Relaxed structures: P-31m Ta2N(10-10) on P3121 AlPO4(10-10)

2 cells of Ta2N(10-10) on 1 of AlPO4(10-10), with [0001] along [1-210]; the film is strained by +3.1% and −0.6% in the plane and −0.7% along its normal. The learned potential PET-MAD placed the film on the substrate, for up to three pairs of terminations. DFT then relaxed up to 6 Å on each side of the interface, with the rest of the substrate held and the rest of the film rigid, and the same atoms of each slab alone.

The slab of P3121 AlPO4(10-10) alone (15 Al, 60 O and 15 P atoms), relaxed in r2SCAN+rVV10:
90
Lattice="4.8919 0 0 0 10.8831 0 0 0 38.4" pbc="T T F"
O 4.5 2.461 7.148
O 2.451 1.32 8.186
P 3.928 1.812 8.313
O 4.664 0.504 8.82
Al 1.43 0.247 8.988
O 3.707 8.447 9.523
O 3.943 2.711 9.617
O 1.906 10.123 10.249
P 2.846 8.904 10.608
Al 3.436 2.731 11.212
O 1.879 7.85 11.194
O 1.774 2.127 11.384
O 3.637 9.487 11.853
O 3.629 4.21 12.037
O 4.44 1.387 12.333
O 4.465 6.528 12.439
Al 1.153 7.257 12.615
P 1.083 1.711 12.684
P 3.583 5.421 12.986
Al 3.459 10.724 12.991
O 1.815 0.494 13.242
O 2.152 5.903 13.174
O 1.104 2.861 13.671
O 1.078 8.542 13.832
O 4.102 4.93 14.342
O 4.196 10.214 14.478
Al 0.189 3.628 14.959
P 0.192 9.069 14.959
O 4.196 7.925 15.441
O 4.102 2.325 15.577
O 1.083 9.581 16.084
O 1.154 4.297 16.234
O 2.153 1.303 16.702
O 1.988 6.586 16.716
P 3.573 1.814 16.912
Al 3.575 7.255 16.914
Al 1.129 0 17.241
P 1.127 5.442 17.243
O 4.434 0.669 17.439
O 4.599 5.953 17.453
O 3.6 2.959 17.921
O 3.529 8.558 18.071
O 1.656 4.93 18.578
O 1.75 10.214 18.714
Al 2.635 3.628 19.196
P 2.638 9.069 19.196
O 1.75 7.925 19.677
O 1.656 2.325 19.814
O 3.529 9.581 20.321
O 3.6 4.297 20.471
O 4.599 1.303 20.939
O 4.434 6.586 20.952
P 1.127 1.814 21.148
Al 1.129 7.255 21.151
Al 3.575 0 21.477
P 3.573 5.442 21.48
O 1.988 0.669 21.676
O 2.153 5.953 21.69
O 1.154 2.959 22.157
O 1.083 8.558 22.307
O 4.102 4.93 22.815
O 4.196 10.214 22.951
Al 0.189 3.628 23.432
P 0.192 9.069 23.432
O 4.196 7.925 23.914
O 4.102 2.325 24.05
O 1.082 9.602 24.553
O 1.127 4.393 24.689
O 1.833 6.75 25.145
O 2.163 1.349 25.235
P 3.594 1.835 25.414
Al 3.477 7.397 25.404
P 1.103 5.529 25.692
Al 1.163 10.87 25.791
O 4.475 0.72 25.945
O 4.457 5.852 26.029
O 3.656 3.044 26.364
O 3.639 8.627 26.543
O 1.787 5.09 26.983
Al 3.456 4.522 27.193
O 1.88 10.253 27.199
P 2.856 9.21 27.797
O 1.925 7.995 28.179
O 4 4.64 28.759
O 3.737 9.682 28.857
Al 1.427 7.068 29.497
O 4.666 6.816 29.669
P 3.939 5.48 30.109
O 2.452 5.944 30.209
O 4.49 4.788 31.254
